Relaxed structures from a DFT study of one Na atom on free-standing monolayer 1T-PtSe2 with one Pt vacancy

They can include metastable forms and reference structures, such as a clean host or a free molecule. Learned potentials proposed many of the starting structures, and made any amorphous part.

A slab (NaPt15Se32, net moment 1 μB), relaxed in r2SCAN+rVV10:
48
Lattice="14.737 0 0 -7.3685 12.7626 0 0 0 17" pbc="T T F"
Se 1.86 1.087 6.244
Se -1.85 7.411 6.245
Se 9.159 7.433 6.248
Se -3.745 10.596 6.246
Se 5.5 1.016 6.262
Se 9.245 1.015 6.276
Se 12.883 1.098 6.263
Se -0.009 4.224 6.311
Se 3.668 4.176 6.259
Se 7.385 4.179 6.282
Se 11.055 4.186 6.27
Se 1.834 7.406 6.252
Se 5.553 7.425 6.266
Se -0.005 10.597 6.253
Se 3.742 10.574 6.273
Se 7.398 12.486 7.275
Pt 5.519 3.138 7.594
Pt 9.21 3.138 7.616
Pt 1.839 3.178 7.647
Pt 3.674 6.336 7.571
Pt 7.363 6.321 7.592
Pt -0.007 6.364 7.597
Pt 11.037 6.353 7.565
Pt -1.872 9.538 7.569
Pt 1.857 9.534 7.574
Pt 5.526 9.456 7.643
Pt 9.222 9.494 7.644
Pt -3.714 12.72 7.588
Pt -0.001 12.715 7.585
Pt 3.717 12.709 7.597
Pt -1.835 3.194 7.659
Se 3.681 2.079 8.936
Se 7.359 2.071 8.926
Se -1.865 5.331 8.927
Se 1.841 5.305 8.925
Se 5.509 5.271 8.911
Se 9.217 5.28 8.916
Se 7.373 8.447 8.911
Se -3.658 8.453 8.911
Se -0.008 8.49 8.913
Se -1.878 11.662 8.891
Se 1.871 11.658 8.894
Se 11.07 2.072 8.96
Se 3.56 8.392 8.972
Se 5.428 11.512 8.981
Se -5.456 11.562 8.963
Se 0.006 2.554 9.227
Na 13.188 0.858 10.756

A slab (NaPt15Se32, net moment 1 μB), relaxed in r2SCAN+rVV10:
48
Lattice="14.737 0 0 -7.3685 12.7626 0 0 0 17" pbc="T T F"
Se 1.933 1.077 6.163
Se 12.811 1.076 6.164
Se 0.004 4.22 6.241
Se 3.688 4.214 6.236
Se 11.056 4.214 6.235
Se 0.004 10.604 6.243
Se 5.504 1.019 6.257
Se 9.24 1.019 6.257
Se 7.372 4.243 6.258
Se -1.839 7.413 6.251
Se 1.846 7.413 6.251
Se 5.537 7.457 6.279
Se 9.208 7.457 6.279
Se -3.711 10.59 6.263
Se 3.719 10.59 6.263
Se 7.371 12.536 7.352
Pt 1.839 3.151 7.567
Pt 5.531 3.157 7.568
Pt 9.213 3.157 7.568
Pt 12.905 3.151 7.567
Pt 0.004 6.346 7.572
Pt 3.683 6.343 7.575
Pt 7.372 6.347 7.591
Pt 11.062 6.343 7.575
Pt -5.502 9.532 7.612
Pt -1.84 9.533 7.581
Pt 1.847 9.533 7.581
Pt 5.51 9.533 7.613
Pt -3.678 12.734 7.576
Pt 0.004 12.728 7.573
Pt 3.685 12.734 7.577
Se 3.686 2.104 8.903
Se 7.372 2.094 8.9
Se 11.058 2.105 8.903
Se 0.004 2.152 8.917
Se -1.831 5.267 8.894
Se 1.839 5.268 8.894
Se 5.521 5.28 8.901
Se 9.223 5.28 8.9
Se 0.004 8.465 8.907
Se 7.373 8.509 8.871
Se -5.465 11.601 8.937
Se 5.473 11.601 8.937
Se -1.855 11.665 8.898
Se 1.861 11.664 8.898
Se -3.536 8.392 8.996
Se 3.544 8.392 8.996
Na 7.371 10.577 10.837

A slab (NaPt15Se32, net moment 1 μB), relaxed in r2SCAN+rVV10:
48
Lattice="14.737 0 0 -7.3685 12.7626 0 0 0 17" pbc="T T F"
Na -0.002 2.03 6.154
Se 1.969 1.071 7.975
Se 12.764 1.071 7.975
Se 5.519 1.009 8.119
Se 9.214 1.009 8.119
Se -0.002 4.219 8.058
Se 3.694 4.217 8.08
Se 7.366 4.217 8.1
Se 11.039 4.217 8.08
Se -1.852 7.423 8.088
Se 1.848 7.423 8.088
Se 5.537 7.472 8.139
Se 9.195 7.472 8.139
Se -3.721 10.58 8.121
Se -0.002 10.611 8.102
Se 3.716 10.58 8.121
Se 7.366 12.463 9.341
Pt 1.837 3.145 9.393
Pt 12.895 3.145 9.393
Pt 5.525 3.155 9.425
Pt 9.207 3.155 9.425
Pt 3.682 6.347 9.417
Pt 11.05 6.348 9.417
Pt -0.002 6.356 9.395
Pt 7.366 6.36 9.437
Pt -1.848 9.529 9.435
Pt 1.844 9.529 9.435
Pt -3.683 12.713 9.428
Pt 3.679 12.713 9.428
Pt 5.525 9.542 9.484
Pt 9.208 9.542 9.483
Pt -0.002 12.723 9.452
Se -0.002 2.105 10.712
Se 3.664 2.102 10.743
Se 11.068 2.102 10.743
Se -1.834 5.26 10.722
Se 1.83 5.26 10.722
Se 5.519 5.286 10.744
Se 9.214 5.286 10.744
Se -0.002 8.436 10.741
Se 7.366 8.503 10.747
Se 7.366 2.1 10.762
Se -3.544 8.386 10.846
Se 3.539 8.386 10.846
Se -5.487 11.61 10.805
Se 5.483 11.61 10.805
Se -1.882 11.655 10.76
Se 1.877 11.655 10.76

A slab (NaPt15Se32, net moment 1 μB), relaxed in r2SCAN+rVV10:
48
Lattice="14.737 0 0 -7.3685 12.7626 0 0 0 17" pbc="T T F"
Na 7.372 10.006 6.691
Se 1.954 1.087 7.45
Se 12.79 1.087 7.45
Se 0.004 4.231 7.52
Se 3.693 4.226 7.544
Se 11.051 4.226 7.544
Se -1.838 7.422 7.544
Se 1.846 7.423 7.545
Se 0.004 10.628 7.538
Se 5.518 1.038 7.566
Se 9.227 1.038 7.566
Se 7.372 4.243 7.568
Se 5.545 7.48 7.603
Se 9.199 7.48 7.602
Se -3.722 10.608 7.568
Se 3.729 10.608 7.568
Se 7.371 12.554 8.765
Pt 1.839 3.154 8.852
Pt 5.53 3.173 8.887
Pt 9.215 3.173 8.887
Pt 12.906 3.154 8.852
Pt -3.67 6.356 8.88
Pt 0.004 6.354 8.866
Pt 3.677 6.356 8.88
Pt 7.372 6.377 8.912
Pt -1.842 9.543 8.871
Pt 1.849 9.544 8.872
Pt -5.52 9.564 8.947
Pt 5.528 9.564 8.948
Pt -3.685 12.741 8.882
Pt 0.004 12.74 8.888
Pt 3.693 12.741 8.882
Se 0.004 2.086 10.148
Se 3.679 2.109 10.204
Se 7.372 2.108 10.214
Se 11.066 2.109 10.204
Se -1.831 5.271 10.18
Se 1.839 5.27 10.181
Se 5.524 5.303 10.214
Se 9.22 5.303 10.214
Se 0.004 8.48 10.193
Se 7.372 8.53 10.223
Se -1.86 11.667 10.204
Se 1.868 11.667 10.205
Se -3.516 8.401 10.309
Se 3.523 8.401 10.309
Se -5.469 11.63 10.262
Se 5.476 11.63 10.263

A slab (NaPt15Se32, net moment 1 μB), relaxed in r2SCAN+rVV10:
48
Lattice="14.737 0 0 -7.3685 12.7626 0 0 0 17" pbc="T T F"
Se -0.001 0.628 6.851
Na 7.363 10.51 6.876
Se 2.468 1.173 6.967
Se 12.267 1.172 6.969
Se -0.002 4.216 7.147
Se 3.794 4.289 7.333
Se 10.94 4.288 7.333
Se 5.625 1.033 7.396
Se 9.109 1.034 7.396
Se 7.367 4.277 7.431
Se -1.864 7.389 7.361
Se 1.86 7.389 7.361
Se -3.704 10.559 7.433
Se -0.002 10.586 7.427
Se 3.7 10.559 7.434
Se 5.552 7.475 7.496
Se 9.182 7.475 7.496
Pt 1.91 3.099 8.427
Pt 12.823 3.099 8.428
Pt -0.002 6.28 8.617
Pt 5.548 3.171 8.723
Pt 9.186 3.171 8.723
Pt 3.678 6.331 8.736
Pt 11.056 6.331 8.736
Pt -1.846 9.489 8.732
Pt 1.842 9.489 8.732
Pt -3.61 12.714 8.683
Pt 3.605 12.714 8.684
Pt 7.367 6.385 8.812
Pt -0.002 12.697 8.789
Pt -5.47 9.539 8.892
Pt 5.467 9.538 8.893
Se -0.001 1.611 9.105
Se 3.655 2.099 9.945
Se 11.079 2.099 9.946
Se -1.782 5.125 9.914
Se 1.778 5.125 9.914
Se -0.002 8.376 10.029
Se -5.403 11.657 10.037
Se 5.399 11.657 10.038
Se 7.367 2.087 10.078
Se 5.512 5.282 10.089
Se 9.221 5.282 10.089
Se -3.569 8.393 10.134
Se 3.564 8.393 10.134
Se 7.367 8.533 10.149
Se -1.843 11.593 10.109
Se 1.838 11.593 10.109

A slab (NaPt15Se32, net moment 1 μB), relaxed in r2SCAN+rVV10:
48
Lattice="14.737 0 0 -7.3685 12.7626 0 0 0 17" pbc="T T F"
Se 0 0.328 6.628
Na 7.36 10.137 6.884
Se 2.127 1.166 7.382
Se 12.609 1.16 7.389
Se -0.002 4.227 7.525
Se 5.517 1.032 7.595
Se 9.217 1.03 7.597
Se 3.73 4.243 7.578
Se 11.006 4.24 7.579
Se -1.853 7.402 7.609
Se 1.85 7.402 7.61
Se -0.002 10.588 7.606
Se 7.368 4.223 7.655
Se 5.567 7.435 7.691
Se 9.167 7.434 7.689
Se -3.768 10.561 7.65
Se 3.764 10.561 7.654
Pt 1.835 3.14 8.838
Pt 12.899 3.138 8.84
Pt -0.002 6.327 8.914
Pt -1.865 9.523 8.936
Pt 1.86 9.523 8.938
Pt -3.733 12.705 8.927
Pt -0.002 12.712 8.934
Pt 3.728 12.703 8.932
Pt 5.519 3.147 8.952
Pt 9.215 3.145 8.953
Pt 3.674 6.338 8.962
Pt 7.367 6.338 9.026
Pt 11.06 6.337 8.96
Pt 5.505 9.503 9.11
Pt 9.227 9.505 9.106
Se 3.642 2.081 10.233
Se 11.092 2.081 10.236
Se 0 2.214 10.234
Se -1.815 5.208 10.222
Se 1.811 5.209 10.221
Se -1.87 11.662 10.244
Se 1.863 11.662 10.247
Se 7.367 2.07 10.267
Se 5.505 5.262 10.305
Se 9.23 5.261 10.305
Se -3.583 8.41 10.343
Se 3.576 8.409 10.347
Se -0.003 8.454 10.254
Se -5.462 11.599 10.314
Se 5.444 11.591 10.33
Se 7.367 8.473 10.372

A slab (NaPt15Se32, net moment 1 μB), relaxed in r2SCAN+rVV10:
48
Lattice="14.737 0 0 -7.3685 12.7626 0 0 0 17" pbc="T T F"
Se -1.841 7.354 6.443
Se 1.836 7.355 6.442
Se 5.573 7.383 6.447
Se 9.16 7.382 6.447
Se -0.002 10.537 6.443
Se 1.822 1.019 6.509
Se 5.477 0.971 6.452
Se 9.256 0.971 6.452
Se 12.912 1.018 6.511
Se 3.664 4.114 6.461
Se 7.366 4.135 6.467
Se 11.069 4.113 6.462
Se -0.002 4.168 6.526
Se -3.745 10.533 6.464
Se 3.74 10.533 6.464
Se 7.367 12.448 7.454
Pt 5.517 3.083 7.797
Pt 9.215 3.083 7.797
Pt -0.002 6.312 7.8
Pt 3.685 6.29 7.754
Pt 7.366 6.268 7.79
Pt 11.048 6.29 7.755
Pt -1.865 9.483 7.769
Pt 1.86 9.483 7.769
Pt -3.704 12.66 7.813
Pt -0.002 12.663 7.761
Pt 3.699 12.66 7.813
Pt 1.832 3.133 7.881
Pt 12.901 3.132 7.881
Pt 5.505 9.413 7.86
Pt 9.227 9.413 7.86
Se 7.366 2.016 9.107
Se 5.511 5.221 9.104
Se 9.221 5.221 9.104
Se -1.861 5.276 9.129
Se 1.857 5.277 9.128
Se -3.62 8.368 9.125
Se -0.002 8.439 9.113
Se 3.615 8.368 9.125
Se 7.366 8.394 9.121
Se -1.856 11.614 9.08
Se 1.851 11.613 9.08
Se 3.683 2.025 9.158
Se 11.049 2.025 9.158
Se -5.265 11.392 9.301
Se 5.257 11.391 9.303
Se -0.002 2.605 9.498
Na -0.004 0.032 10.558
